Relaxed point defects in LiSiGa3MgTe2Se6 (P1)

Each is one defect in a periodic cell, named by the atoms that it adds and removes. Nearby atoms may have rearranged, and its site needn't be the most stable one. Unless it was free, the lattice is the bulk crystal's, which may come from another functional.

Te in place of one Li atom (Ga12Li3Mg4Se24Si4Te9, charge -1), loosely relaxed in r2SCAN+rVV10:
56
Lattice="11.8281 0.0038 -0.0017 5.6338 0.0224 10.6947 5.7694 -11.5344 0.0006" pbc="T T T"
Li 11.65 -11.502 0.033
Si 8.981 -8.403 0.102
Si 14.758 -8.426 0.082
Si 8.547 -2.755 0.166
Te 11.47 -1.103 0.759
Te 7.52 -9.992 1.293
Se 10.211 -6.981 1.432
Te 13.781 -4.383 1.444
Se 4.313 -1.379 1.424
Te 13.313 -9.909 1.506
Se 16.057 -7.15 1.478
Te 7.246 -4.423 1.51
Se 9.2 -1.435 1.886
Ga 5.797 -8.604 2.646
Ga 12.29 -2.64 2.67
Ga 11.637 -8.408 2.768
Ga 5.676 -2.807 2.804
Se 10.619 -4.108 3.786
Se 16.249 -10.122 3.947
Se 10.226 -10.022 3.95
Se 7.161 -7.058 3.962
Se 13.159 -6.972 3.986
Se 4.339 -4.343 4.099
Se 7.012 -1.239 4.087
Se 13.505 -1.133 4.142
Mg 8.802 -2.793 5.098
Ga 17.699 -11.371 5.436
Mg 8.614 -8.619 5.391
Mg 14.649 -8.604 5.356
Ga 5.881 -5.614 5.438
Ga 11.816 -5.513 5.363
Ga 11.569 -11.267 5.535
Mg 14.746 -2.804 5.612
Se 7.281 -4.16 6.76
Se 13.035 -9.908 6.907
Te 10.389 -7.079 6.901
Se 13.04 -4.161 6.949
Te 10.388 -1.324 6.875
Se 18.888 -9.929 6.971
Te 16.28 -7.032 7.051
Te 4.563 -1.25 7.212
Ga 8.695 -5.549 8.141
Ga 14.546 -11.297 8.214
Ga 14.533 -5.511 8.289
Ga 20.325 -11.317 8.357
Se 10.189 -4.074 9.347
Se 13.033 -1.432 9.342
Se 13.217 -7.2 9.404
Se 19.1 -7.084 9.401
Se 7.507 -1.499 9.376
Se 15.941 -9.75 9.472
Se 21.719 -9.783 9.586
Se 15.775 -3.901 9.65
Li 11.357 -5.933 10.58
Li 17.425 -5.59 10.692
Si 8.865 -2.779 10.692

Te in place of one Li atom (Ga12Li3Mg4Se24Si4Te9, charge -3), loosely relaxed in r2SCAN+rVV10:
56
Lattice="11.8281 0.0038 -0.0017 5.6338 0.0224 10.6947 5.7694 -11.5344 0.0006" pbc="T T T"
Si 14.728 -8.458 0.12
Si 9.076 -8.335 0.114
Li 11.824 -5.583 0.077
Si 3.266 -3.08 0.145
Si 8.63 -2.742 0.111
Te 11.687 -1.325 0.552
Te 7.561 -9.995 1.211
Se 4.345 -1.51 1.445
Te 13.258 -9.934 1.526
Se 16.076 -7.218 1.528
Se 10.152 -6.872 1.515
Te 7.338 -4.4 1.492
Te 13.815 -4.575 1.702
Se 9.308 -1.371 1.754
Ga 5.87 -8.681 2.638
Ga 11.554 -8.402 2.73
Ga 12.286 -2.706 2.67
Ga 5.818 -2.779 2.834
Se 10.094 -10.076 3.762
Se 16.326 -10.204 3.889
Se 7.199 -7.07 3.936
Se 13.05 -6.9 3.891
Se 10.527 -4.008 3.874
Se 7.13 -1.202 4.086
Se 4.47 -4.29 4.152
Se 13.427 -1.166 4.186
Mg 14.687 -8.573 5.032
Mg 8.628 -8.673 5.338
Ga 11.747 -5.496 5.349
Ga 11.577 -11.151 5.36
Mg 8.861 -2.652 5.372
Ga 5.945 -5.648 5.457
Ga 17.591 -11.477 5.573
Mg 14.801 -2.77 5.621
Se 12.871 -9.528 6.416
Se 7.275 -4.187 6.827
Se 18.925 -9.948 6.949
Te 10.347 -7.095 6.887
Te 16.254 -7.108 6.929
Se 13.066 -4.178 6.893
Te 4.667 -1.156 7.149
Te 10.096 -0.983 7.125
Ga 8.708 -5.577 8.189
Ga 14.55 -5.557 8.217
Ga 20.362 -11.325 8.33
Ga 13.698 -10.739 8.675
Se 13.068 -1.453 9.281
Se 13.245 -7.198 9.394
Se 19.081 -7.105 9.437
Se 10.28 -4.251 9.443
Se 16.038 -9.553 9.523
Se 7.636 -1.88 9.488
Se 21.707 -9.811 9.645
Se 15.825 -3.944 9.551
Li 11.38 0.012 10.599
Li 11.447 -6.029 10.678

Te in place of one Li atom (Ga12Li3Mg4Se24Si4Te9, charge -2, atomic moments summing to 0.6 μB), loosely relaxed in r2SCAN+rVV10:
56
Lattice="11.8281 0.0038 -0.0017 5.6338 0.0224 10.6947 5.7694 -11.5344 0.0006" pbc="T T T"
Li 11.588 -11.53 0.015
Li 11.811 -5.6 0.041
Si 9.022 -8.376 0.087
Si 14.744 -8.435 0.105
Si 3.186 -2.957 0.097
Si 8.602 -2.735 0.175
Te 11.572 -1.225 0.628
Te 7.53 -10.001 1.21
Se 4.292 -1.452 1.44
Te 13.289 -9.913 1.528
Se 16.076 -7.173 1.497
Se 10.175 -6.93 1.453
Te 7.284 -4.402 1.509
Te 13.792 -4.541 1.624
Se 9.27 -1.401 1.867
Ga 5.846 -8.637 2.625
Ga 12.263 -2.713 2.649
Ga 11.584 -8.399 2.747
Ga 5.726 -2.786 2.818
Se 10.555 -4.085 3.831
Se 16.296 -10.147 3.918
Se 10.145 -10.031 3.868
Se 7.186 -7.062 3.948
Se 13.091 -6.942 3.955
Se 4.403 -4.321 4.131
Se 7.046 -1.198 4.085
Se 13.463 -1.164 4.115
Mg 14.667 -8.571 5.204
Mg 8.811 -2.721 5.197
Mg 8.619 -8.625 5.389
Ga 5.918 -5.627 5.449
Ga 11.773 -5.502 5.375
Ga 17.683 -11.421 5.466
Ga 11.556 -11.187 5.461
Mg 14.759 -2.783 5.602
Se 12.954 -9.696 6.689
Se 7.278 -4.165 6.793
Te 10.376 -7.088 6.921
Se 13.043 -4.15 6.931
Se 18.902 -9.942 6.959
Te 16.266 -7.052 7
Te 10.317 -1.218 6.965
Te 4.602 -1.204 7.177
Ga 8.695 -5.559 8.171
Ga 14.343 -11.113 8.276
Ga 14.537 -5.515 8.262
Ga 20.338 -11.323 8.353
Se 13.056 -1.436 9.35
Se 13.23 -7.195 9.391
Se 19.083 -7.102 9.418
Se 10.199 -4.144 9.413
Se 16.013 -9.653 9.486
Se 7.559 -1.65 9.452
Se 21.707 -9.802 9.623
Se 15.798 -3.914 9.618
Li 11.398 -5.958 10.614

Te in place of one Mg atom (Ga12Li4Mg3Se24Si4Te9, charge +2), loosely relaxed in r2SCAN+rVV10:
56
Lattice="11.8281 0.0038 -0.0017 5.6338 0.0224 10.6947 5.7694 -11.5344 0.0006" pbc="T T T"
Li 5.815 -5.751 0.002
Li 5.927 -0.026 0.025
Si 14.847 -8.494 0.09
Si 3.043 -2.76 0.065
Si 8.952 -2.71 0.115
Li 11.87 -0.026 0.132
Si 8.909 -8.473 0.173
Se 15.998 -7.038 1.434
Se 4.302 -1.39 1.408
Te 13.476 -10.046 1.493
Se 10.164 -7.094 1.52
Te 13.448 -4.268 1.459
Te 7.498 -4.223 1.49
Se 10.201 -1.363 1.488
Te 7.503 -9.939 1.69
Ga 11.81 -8.465 2.662
Ga 5.678 -8.383 2.726
Ga 11.74 -2.763 2.723
Ga 5.778 -2.742 2.781
Se 10.568 -10.228 3.865
Se 7.028 -6.66 3.888
Se 10.328 -4.334 3.943
Se 16.217 -9.998 3.994
Se 13.186 -6.986 3.975
Se 4.304 -4.25 3.999
Se 7.306 -1.273 3.983
Se 13.171 -1.24 3.98
Te 8.514 -8.738 5.007
Ga 11.774 -5.624 5.343
Ga 17.57 -11.4 5.401
Mg 14.571 -8.617 5.436
Mg 8.77 -2.859 5.403
Ga 11.839 -11.462 5.544
Ga 5.686 -5.442 5.543
Mg 14.512 -2.853 5.48
Te 10.225 -7.254 6.844
Se 18.931 -10.006 6.964
Se 12.999 -9.95 6.994
Se 12.918 -4.293 6.999
Se 7.126 -4.137 6.96
Te 4.529 -1.385 7.019
Te 16.262 -7.095 7.069
Te 10.451 -1.298 7.058
Ga 8.516 -5.616 8.238
Ga 20.539 -11.371 8.334
Ga 14.491 -11.325 8.308
Ga 14.496 -5.615 8.295
Se 19.065 -7.295 9.416
Se 10.001 -4.087 9.414
Se 13.271 -1.396 9.436
Se 10.07 -9.772 9.536
Se 13.139 -7.242 9.506
Se 15.889 -4.051 9.509
Se 7.332 -1.406 9.473
Se 15.877 -9.783 9.578
Li 17.364 -5.783 10.652

Te in place of one Mg atom (Ga12Li4Mg3Se24Si4Te9, charge +1, atomic moments summing to 0.6 μB), loosely relaxed in r2SCAN+rVV10:
56
Lattice="11.8281 0.0038 -0.0017 5.6338 0.0224 10.6947 5.7694 -11.5344 0.0006" pbc="T T T"
Li 5.913 -0.013 0.045
Si 8.909 -8.469 0.102
Si 14.814 -8.482 0.083
Si 3.038 -2.733 0.101
Si 8.969 -2.731 0.145
Li 11.81 -0.037 0.065
Se 16.021 -7.067 1.419
Se 4.297 -1.369 1.446
Te 7.475 -9.969 1.515
Te 13.438 -10.008 1.513
Se 10.146 -7.104 1.48
Te 7.515 -4.258 1.508
Te 13.464 -4.255 1.507
Se 10.2 -1.36 1.507
Ga 5.714 -8.444 2.685
Ga 11.75 -8.446 2.714
Ga 11.743 -2.751 2.757
Ga 5.806 -2.741 2.761
Se 10.478 -10.234 3.823
Se 7.098 -6.776 3.874
Se 16.222 -10.008 3.998
Se 13.132 -6.956 4.01
Se 4.379 -4.285 3.979
Se 10.355 -4.33 3.976
Se 7.294 -1.256 3.983
Se 13.162 -1.194 3.984
Te 8.347 -8.924 5.066
Ga 17.534 -11.422 5.45
Mg 14.562 -8.595 5.399
Mg 8.733 -2.883 5.373
Mg 14.597 -2.819 5.386
Ga 11.784 -11.418 5.499
Ga 11.77 -5.581 5.472
Ga 5.774 -5.501 5.508
Se 12.996 -9.949 6.957
Te 10.389 -7.137 7.031
Te 16.27 -7.089 7.032
Se 7.151 -4.169 6.956
Se 13.046 -4.166 6.959
Te 4.519 -1.357 7.017
Te 10.39 -1.365 7.042
Se 18.794 -10.065 7.087
Ga 8.63 -5.601 8.23
Ga 20.461 -11.397 8.34
Ga 14.469 -11.344 8.276
Ga 14.553 -5.545 8.256
Se 13.186 -7.188 9.438
Se 19.085 -7.225 9.418
Se 9.999 -9.795 9.517
Se 15.88 -9.803 9.524
Se 10.008 -4.039 9.486
Se 15.945 -4.027 9.536
Se 7.319 -1.417 9.476
Se 13.253 -1.435 9.492
Li 11.457 -5.75 10.66
Li 17.389 -5.774 10.692

Te in place of one Ga atom (Ga11Li4Mg4Se24Si4Te9, charge +3), loosely relaxed in r2SCAN+rVV10:
56
Lattice="11.8281 0.0038 -0.0017 5.6338 0.0224 10.6947 5.7694 -11.5344 0.0006" pbc="T T T"
Li 17.58 -11.524 0.104
Si 8.955 -2.793 0.126
Si 2.965 -2.653 0.141
Si 8.942 -8.547 0.176
Li 5.925 -0.146 0.225
Se 4.308 -6.846 1.229
Se 10.203 -7.141 1.48
Te 7.503 -4.3 1.494
Te 13.471 -4.271 1.521
Se 10.198 -1.406 1.457
Te 7.447 -10 1.604
Te 13.66 -9.813 1.631
Se 4.221 -1.365 1.561
Ga 5.657 -8.356 2.526
Ga 11.624 -2.865 2.7
Ga 5.795 -2.792 2.773
Ga 11.687 -8.389 2.908
Se 15.627 -9.934 3.377
Se 7.262 -1.227 3.949
Se 10.364 -10.073 4.002
Se 7.069 -7.07 4.002
Se 13.133 -6.852 4.026
Se 10.285 -4.364 4.006
Se 4.38 -4.347 3.977
Se 13.166 -1.353 3.969
Mg 8.667 -8.604 5.322
Mg 14.508 -8.535 5.37
Ga 5.782 -5.623 5.443
Mg 8.658 -2.878 5.361
Ga 11.753 -11.4 5.486
Te 17.507 -11.311 5.46
Ga 11.75 -5.545 5.51
Mg 14.663 -2.942 5.493
Se 13.133 -10.042 6.933
Se 7.05 -4.176 6.903
Te 16.287 -7.182 7.019
Te 10.343 -7.104 7.017
Se 13.056 -4.22 7.041
Te 4.519 -1.347 7.031
Se 18.96 -9.92 7.094
Te 10.488 -1.661 7.32
Ga 8.572 -5.561 8.114
Ga 14.569 -5.671 8.272
Ga 14.52 -11.405 8.375
Ga 20.494 -11.391 8.371
Se 19.073 -7.245 9.345
Se 9.92 -3.857 9.357
Se 10.074 -9.763 9.495
Se 13.238 -7.331 9.452
Se 15.925 -4.06 9.488
Se 7.245 -1.392 9.5
Se 15.964 -9.892 9.645
Se 13.275 -1.38 9.557
Li 11.612 -5.627 10.378
Si 20.607 -8.295 10.667
Li 17.361 -5.782 10.661

Te in place of one Ga atom (Ga11Li4Mg4Se24Si4Te9, charge +1), relaxed in r2SCAN+rVV10:
56
Lattice="11.8281 0.0038 -0.0017 5.6338 0.0224 10.6947 5.7694 -11.5344 0.0006" pbc="T T T"
Li 5.85 -5.76 0.004
Si 8.895 -8.494 0.14
Si 14.913 -8.382 0.149
Si 3.061 -2.749 0.103
Li 11.845 -0.079 0.116
Si 8.937 -2.894 0.19
Te 13.466 -10.036 1.378
Se 10.176 -7.147 1.487
Se 16.054 -6.987 1.528
Te 13.461 -4.263 1.491
Se 4.295 -1.393 1.485
Se 10.153 -1.417 1.463
Te 7.473 -9.987 1.59
Te 7.533 -4.367 1.656
Ga 11.736 -8.563 2.692
Ga 11.733 -2.764 2.73
Ga 5.714 -8.451 2.763
Ga 5.805 -2.772 2.8
Se 10.338 -10.15 3.901
Se 16.082 -10.053 3.864
Se 13.136 -7.032 3.943
Se 13.151 -1.208 3.948
Se 7.109 -6.896 3.972
Se 10.373 -4.324 3.986
Se 4.37 -4.242 4.09
Se 7.243 -1.255 4.061
Mg 8.748 -8.508 5.092
Ga 17.505 -11.339 5.306
Mg 14.567 -8.609 5.397
Ga 11.792 -5.65 5.409
Mg 8.766 -2.865 5.409
Mg 14.521 -2.812 5.432
Ga 11.728 -11.324 5.477
Ga 5.799 -5.565 5.51
Se 18.813 -9.705 6.536
Te 10.31 -7.117 6.939
Se 13.024 -4.25 6.937
Se 7.12 -4.141 6.948
Se 12.985 -9.932 6.975
Te 10.467 -1.28 7.015
Te 16.272 -7.131 7.051
Te 4.425 -1.248 7.131
Ga 8.632 -5.56 8.202
Ga 14.484 -11.333 8.269
Ga 14.541 -5.611 8.252
Te 20.169 -11.076 8.432
Se 19.164 -7.241 9.411
Se 13.176 -7.223 9.471
Se 15.945 -4.123 9.546
Se 10.033 -4.033 9.468
Se 13.085 -1.84 9.539
Se 7.351 -1.418 9.474
Se 15.873 -9.823 9.559
Se 10.27 -9.586 9.63
Li 17.42 -5.842 10.688
Li 11.525 -0.137 10.68

Te in place of one Ga atom (Ga11Li4Mg4Se24Si4Te9, charge +2, atomic moments summing to 0.7 μB), loosely relaxed in r2SCAN+rVV10:
56
Lattice="11.8281 0.0038 -0.0017 5.6338 0.0224 10.6947 5.7694 -11.5344 0.0006" pbc="T T T"
Si 14.909 -8.382 0.065
Si 8.942 -2.784 0.102
Si 2.996 -2.669 0.099
Li 11.822 -0.02 0.122
Si 8.91 -8.52 0.164
Li 5.934 -0.073 0.155
Se 4.276 -6.949 1.352
Se 10.163 -7.126 1.482
Te 7.497 -4.287 1.486
Te 13.484 -4.306 1.458
Se 4.253 -1.369 1.507
Se 10.195 -1.434 1.462
Te 7.461 -10.006 1.593
Te 13.503 -9.89 1.554
Ga 5.669 -8.438 2.645
Ga 11.636 -2.921 2.671
Ga 11.675 -8.438 2.837
Ga 5.798 -2.778 2.764
Se 15.8 -10.023 3.583
Se 13.208 -1.457 3.865
Se 10.31 -10.061 4.008
Se 7.113 -7.072 4.028
Se 13.124 -6.902 3.995
Se 4.401 -4.351 3.973
Se 10.28 -4.392 3.996
Se 7.251 -1.215 3.95
Mg 8.676 -2.861 5.339
Te 17.652 -11.241 5.399
Mg 8.68 -8.592 5.41
Mg 14.521 -8.56 5.367
Ga 5.811 -5.62 5.447
Ga 11.717 -11.381 5.464
Ga 11.763 -5.58 5.482
Mg 14.671 -2.94 5.46
Se 13.059 -9.999 6.928
Se 7.091 -4.174 6.903
Te 16.264 -7.143 7.02
Se 13.049 -4.21 6.996
Te 4.488 -1.315 7.019
Te 10.377 -7.094 7.05
Se 18.995 -9.8 7.236
Te 10.479 -1.5 7.19
Ga 8.618 -5.539 8.151
Ga 14.479 -11.35 8.336
Ga 14.537 -5.645 8.269
Ga 20.494 -11.342 8.395
Se 19.116 -7.19 9.399
Se 9.977 -3.869 9.36
Se 13.195 -7.294 9.458
Se 15.922 -4.057 9.477
Se 7.26 -1.399 9.467
Se 13.265 -1.392 9.513
Se 15.913 -9.851 9.601
Se 10.074 -9.766 9.574
Li 11.516 -5.678 10.478
Li 17.329 -5.803 10.645

Te in place of one Si atom (Ga12Li4Mg4Se24Si3Te9, charge +2), loosely relaxed in r2SCAN+rVV10:
56
Lattice="11.8281 0.0038 -0.0017 5.6338 0.0224 10.6947 5.7694 -11.5344 0.0006" pbc="T T T"
Li 17.578 -11.519 0.053
Si 14.899 -8.517 0.112
Te 8.771 -8.421 0.141
Si 8.894 -2.74 0.058
Li 5.907 -0.091 0.12
Si 3.037 -2.694 0.2
Se 10.139 -1.351 1.385
Te 13.422 -10.004 1.488
Se 16.214 -7.22 1.474
Te 7.554 -4.314 1.471
Te 13.434 -4.245 1.544
Se 4.302 -1.385 1.597
Se 10.254 -7.024 1.701
Te 7.523 -10.33 1.901
Ga 11.645 -2.722 2.641
Ga 5.877 -2.83 2.774
Ga 17.579 -8.621 2.927
Ga 11.829 -8.487 2.86
Se 10.289 -4.342 3.861
Se 13.016 -1.078 3.879
Se 13.253 -6.943 4.045
Se 4.496 -4.42 3.959
Se 7.301 -1.266 3.958
Se 16.057 -10.08 4.087
Se 10.415 -10.046 4.056
Se 7.226 -7.079 4.132
Mg 14.755 -2.691 5.051
Ga 11.901 -5.387 5.281
Mg 8.696 -8.768 5.446
Mg 8.729 -2.875 5.358
Ga 11.75 -11.469 5.475
Ga 17.5 -11.328 5.529
Ga 5.859 -5.644 5.541
Mg 14.552 -8.595 5.555
Se 13.076 -3.848 6.649
Se 12.961 -10.043 6.977
Se 18.887 -9.968 6.982
Te 10.528 -6.837 7.039
Se 7.199 -4.208 6.957
Te 4.49 -1.414 6.975
Te 10.417 -1.406 7.056
Te 16.186 -7.023 7.158
Ga 14.312 -5.389 7.982
Ga 14.403 -11.478 8.242
Ga 20.401 -11.397 8.237
Ga 8.657 -5.458 8.402
Se 12.524 -7.005 8.743
Se 9.998 -9.81 9.439
Se 13.199 -1.429 9.426
Se 15.894 -9.959 9.459
Se 19.19 -7.186 9.473
Se 15.77 -4.14 9.471
Se 7.278 -1.478 9.529
Se 10.064 -3.938 9.603
Li 17.358 -5.778 10.647
Li 11.423 -5.734 10.683

Te in place of one Si atom (Ga12Li4Mg4Se24Si3Te9, charge +1, atomic moments summing to 0.6 μB), relaxed in r2SCAN+rVV10:
56
Lattice="11.8281 0.0038 -0.0017 5.6338 0.0224 10.6947 5.7694 -11.5344 0.0006" pbc="T T T"
Li 17.572 -11.527 0.035
Li 11.744 -5.778 0.01
Si 14.849 -8.504 0.09
Te 8.872 -8.383 0.11
Si 8.922 -2.721 0.079
Li 5.922 -0.088 0.101
Si 3.045 -2.734 0.15
Se 10.162 -1.344 1.425
Te 13.398 -9.986 1.494
Se 16.139 -7.19 1.452
Te 7.546 -4.276 1.484
Te 13.452 -4.251 1.54
Se 4.294 -1.387 1.527
Te 7.484 -10.249 1.812
Se 10.318 -6.945 1.792
Ga 11.685 -2.723 2.676
Ga 5.841 -2.798 2.769
Ga 17.527 -8.587 2.873
Ga 11.846 -8.457 2.899
Se 10.338 -4.322 3.913
Se 13.067 -1.112 3.898
Se 10.389 -10.042 4.02
Se 7.163 -7.038 4.042
Se 4.449 -4.38 3.955
Se 7.276 -1.248 3.959
Se 16.056 -10.079 4.075
Se 13.272 -6.942 4.111
Mg 14.679 -2.755 5.167
Mg 8.704 -2.884 5.336
Mg 8.676 -8.663 5.376
Ga 11.825 -5.499 5.398
Ga 11.717 -11.437 5.464
Ga 17.523 -11.341 5.49
Ga 5.842 -5.616 5.498
Mg 14.569 -8.604 5.589
Se 13.052 -3.968 6.764
Se 18.901 -9.962 6.924
Se 7.154 -4.182 6.935
Se 12.957 -10.046 6.99
Te 10.368 -6.994 6.964
Te 4.476 -1.387 6.98
Te 10.42 -1.421 7.007
Te 16.241 -7.021 7.141
Ga 14.398 -5.433 8.104
Ga 14.422 -11.495 8.22
Ga 20.389 -11.367 8.226
Ga 8.63 -5.535 8.284
Se 12.786 -7.04 8.979
Se 15.952 -10.003 9.386
Se 13.217 -1.422 9.435
Se 9.977 -9.803 9.453
Se 19.126 -7.19 9.46
Se 15.853 -4.081 9.505
Se 10.03 -4.007 9.537
Se 7.286 -1.486 9.507
Li 11.436 -5.741 10.683

Li in place of one Se atom (Ga12Li5Mg4Se23Si4Te8, charge +1), relaxed in r2SCAN+rVV10:
56
Lattice="11.8281 0.0038 -0.0017 5.6338 0.0224 10.6947 5.7694 -11.5344 0.0006" pbc="T T T"
Li 5.982 -5.669 0.034
Si 3.1 -2.775 0.134
Si 8.973 -2.628 0.131
Li 5.929 -0.068 0.144
Si 8.841 -8.452 0.17
Li 11.54 -5.49 0.195
Te 13.404 -9.565 1.031
Se 4.335 -6.955 1.401
Se 10.099 -7.065 1.485
Te 7.629 -4.191 1.548
Se 4.32 -1.415 1.535
Se 10.256 -1.28 1.459
Te 7.439 -9.986 1.56
Te 13.509 -4.26 1.582
Ga 5.698 -8.46 2.739
Ga 11.745 -8.407 2.689
Ga 5.885 -2.751 2.839
Ga 11.733 -2.704 2.769
Se 10.417 -10.087 3.852
Se 16.101 -10.032 3.934
Se 7.179 -6.994 3.996
Se 13.158 -6.949 4.001
Se 10.349 -4.28 4.011
Se 13.158 -1.179 4.008
Se 4.525 -4.312 4.11
Se 7.364 -1.263 4.071
Mg 8.766 -8.612 5.237
Ga 11.752 -11.351 5.43
Ga 17.509 -11.341 5.41
Mg 14.538 -8.612 5.417
Mg 14.649 -2.813 5.392
Ga 11.776 -5.567 5.457
Ga 5.948 -5.631 5.558
Mg 8.715 -2.963 5.566
Se 18.992 -9.947 6.821
Se 13.067 -4.157 6.942
Se 13 -9.968 6.971
Te 10.449 -7.19 6.963
Te 4.545 -1.303 7.001
Te 16.235 -7.089 7.078
Te 10.461 -1.33 7.068
Se 7.276 -4.474 7.185
Ga 14.413 -11.436 8.239
Ga 20.451 -11.299 8.243
Ga 14.523 -5.514 8.299
Ga 8.764 -5.957 8.577
Li 17.741 -8.723 8.741
Se 9.999 -9.681 9.413
Se 13.179 -7.19 9.45
Se 10.064 -4.075 9.505
Se 15.923 -3.924 9.473
Se 7.327 -1.502 9.506
Se 13.267 -1.337 9.468
Se 15.745 -9.944 9.663
Si 20.601 -7.971 10.421
Li 11.401 -11.466 10.657

Li in place of one Se atom (Ga12Li5Mg4Se23Si4Te8, charge +3), relaxed in r2SCAN+rVV10:
56
Lattice="11.8281 0.0038 -0.0017 5.6338 0.0224 10.6947 5.7694 -11.5344 0.0006" pbc="T T T"
Li 11.792 -5.758 0.009
Si 8.898 -8.494 0.074
Si 8.914 -2.832 0.138
Si 2.983 -2.636 0.136
Li 11.762 -0.01 0.092
Se 15.972 -7.159 1.312
Se 10.273 -7.208 1.408
Te 7.306 -4.355 1.406
Te 13.359 -10.062 1.459
Te 13.463 -4.23 1.515
Se 10.098 -1.422 1.488
Se 4.25 -1.302 1.508
Te 7.567 -9.959 1.678
Ga 17.2 -8.899 2.327
Ga 5.747 -2.731 2.745
Ga 11.714 -2.739 2.703
Ga 11.719 -8.581 2.845
Li 8.865 -5.922 2.997
Se 4.351 -4.375 3.919
Se 7.257 -1.272 3.917
Se 13.12 -1.192 3.915
Se 16.08 -10.119 4
Se 13.112 -6.95 3.963
Se 10.269 -10.069 4.086
Se 10.373 -4.242 4.094
Mg 14.57 -2.79 5.298
Ga 11.726 -11.468 5.411
Ga 17.609 -11.366 5.43
Mg 14.513 -8.563 5.384
Mg 8.742 -2.737 5.41
Ga 11.837 -5.583 5.485
Ga 17.281 -5.113 5.841
Mg 9.495 -9.343 6.442
Se 12.937 -9.978 6.887
Se 13.106 -4.16 6.93
Se 18.879 -9.987 6.954
Te 16.301 -7.121 7.037
Se 7.147 -4.018 6.993
Te 4.456 -1.38 7.007
Te 10.422 -1.28 7.046
Te 10.389 -6.886 7.174
Ga 14.429 -11.318 8.255
Ga 14.512 -5.603 8.263
Ga 8.53 -5.498 8.323
Ga 14.412 -0.014 8.279
Se 21.645 -9.9 9.392
Se 13.157 -7.269 9.417
Se 18.979 -7.202 9.351
Se 15.859 -9.797 9.487
Se 15.908 -4.096 9.545
Se 9.931 -3.935 9.51
Se 13.121 -1.614 9.499
Se 7.265 -1.333 9.506
Li 11.31 -5.851 10.412
Si 20.297 -8.499 10.674
Li 11.473 -0.036 10.68

Li in place of one Se atom (Ga12Li5Mg4Se23Si4Te8, charge -1), relaxed in r2SCAN+rVV10:
56
Lattice="11.8281 0.0038 -0.0017 5.6338 0.0224 10.6947 5.7694 -11.5344 0.0006" pbc="T T T"
Si 9.047 -8.144 0.021
Li 5.817 -11.509 0.092
Li 11.689 -11.443 0.104
Si 14.8 -8.515 0.131
Si 3.022 -2.775 0.097
Si 8.993 -2.761 0.086
Li 11.469 -6.255 0.181
Te 7.62 -9.859 1.418
Se 16.116 -7.118 1.408
Te 7.466 -4.306 1.368
Te 13.409 -4.337 1.439
Se 4.298 -1.423 1.454
Se 10.207 -1.402 1.47
Te 13.277 -9.783 1.609
Li 9.262 -6.352 2.439
Ga 5.795 -8.552 2.67
Ga 11.498 -7.915 2.681
Ga 11.762 -2.79 2.711
Ga 5.809 -2.801 2.759
Se 10.393 -10.01 3.924
Se 4.426 -4.382 3.946
Se 7.26 -1.291 3.946
Se 13.187 -1.237 3.911
Se 16.223 -10.078 3.951
Se 7.216 -7.058 4.019
Se 10.386 -4.346 4.003
Se 13.321 -6.887 4.18
Mg 8.71 -8.751 5.341
Mg 14.637 -2.86 5.32
Ga 11.671 -11.382 5.391
Ga 17.618 -11.401 5.412
Mg 14.617 -8.652 5.447
Mg 8.738 -2.853 5.368
Ga 5.867 -5.597 5.456
Ga 11.866 -5.605 5.522
Se 13 -10.042 6.903
Se 18.92 -10.002 6.906
Se 7.133 -4.155 6.908
Te 10.285 -7.095 6.965
Se 13.053 -4.07 6.959
Te 4.504 -1.388 6.992
Te 10.429 -1.356 6.995
Te 16.323 -7.081 7.052
Ga 20.406 -11.377 8.24
Ga 8.568 -5.6 8.215
Ga 14.492 -5.571 8.184
Ga 14.499 -11.35 8.28
Se 13.108 -7.256 9.178
Se 15.863 -9.805 9.49
Se 21.775 -9.838 9.522
Se 19.078 -7.221 9.463
Se 9.977 -4.063 9.461
Se 7.325 -1.446 9.472
Se 13.266 -1.421 9.502
Se 15.947 -4.189 9.601
Li 11.442 -5.879 10.482

Li in place of one Se atom (Ga12Li5Mg4Se23Si4Te8, charge -3), loosely relaxed in r2SCAN+rVV10:
56
Lattice="11.8281 0.0038 -0.0017 5.6338 0.0224 10.6947 5.7694 -11.5344 0.0006" pbc="T T T"
Si 3.06 -2.746 0.02
Li 11.723 -11.526 0.072
Si 8.95 -8.458 0.078
Si 8.875 -2.785 0.099
Li 12.022 -0.174 0.465
Se 10.436 -7.089 1.177
Se 4.33 -7.034 1.37
Te 13.501 -4.398 1.369
Te 7.416 -4.35 1.408
Se 4.294 -1.396 1.425
Te 13.453 -9.993 1.518
Se 10.188 -1.595 1.525
Te 7.629 -9.854 1.662
Ga 11.753 -8.514 2.743
Ga 11.694 -3.079 2.744
Ga 5.788 -2.78 2.733
Ga 5.76 -8.323 2.757
Se 16.204 -9.951 3.833
Se 13.06 -1.475 3.802
Se 4.376 -4.342 3.934
Se 7.232 -1.24 3.927
Se 10.287 -9.972 4.023
Se 10.202 -4.495 4.017
Se 7.264 -6.985 4.14
Se 13.029 -6.957 4.106
Ga 18.253 -10.817 5.115
Mg 14.614 -8.633 5.307
Mg 14.554 -2.848 5.295
Ga 11.696 -11.352 5.405
Ga 5.924 -5.442 5.436
Mg 8.847 -2.733 5.392
Mg 8.48 -8.795 5.612
Ga 11.547 -5.729 5.619
Te 10.627 -1.055 6.744
Se 7.115 -3.962 6.807
Se 13.038 -9.979 6.881
Se 13.002 -4.225 6.894
Te 4.372 -1.241 6.923
Te 16.317 -7.047 6.979
Te 10.078 -7.099 7.225
Se 19.018 -9.631 7.688
Ga 14.575 -11.422 8.112
Ga 14.502 -5.6 8.165
Ga 20.547 -11.223 8.508
Ga 7.93 -5.708 8.589
Se 9.839 -4.038 9.308
Li 18.249 -8.042 9.388
Se 13.194 -7.242 9.392
Se 15.841 -3.995 9.395
Se 15.867 -9.838 9.505
Se 13.266 -1.4 9.476
Se 7.346 -1.334 9.478
Se 10.245 -10.039 9.89
Li 11.33 -5.744 10.409
Li 17.489 -5.517 10.362
Si 20.537 -8.39 10.607
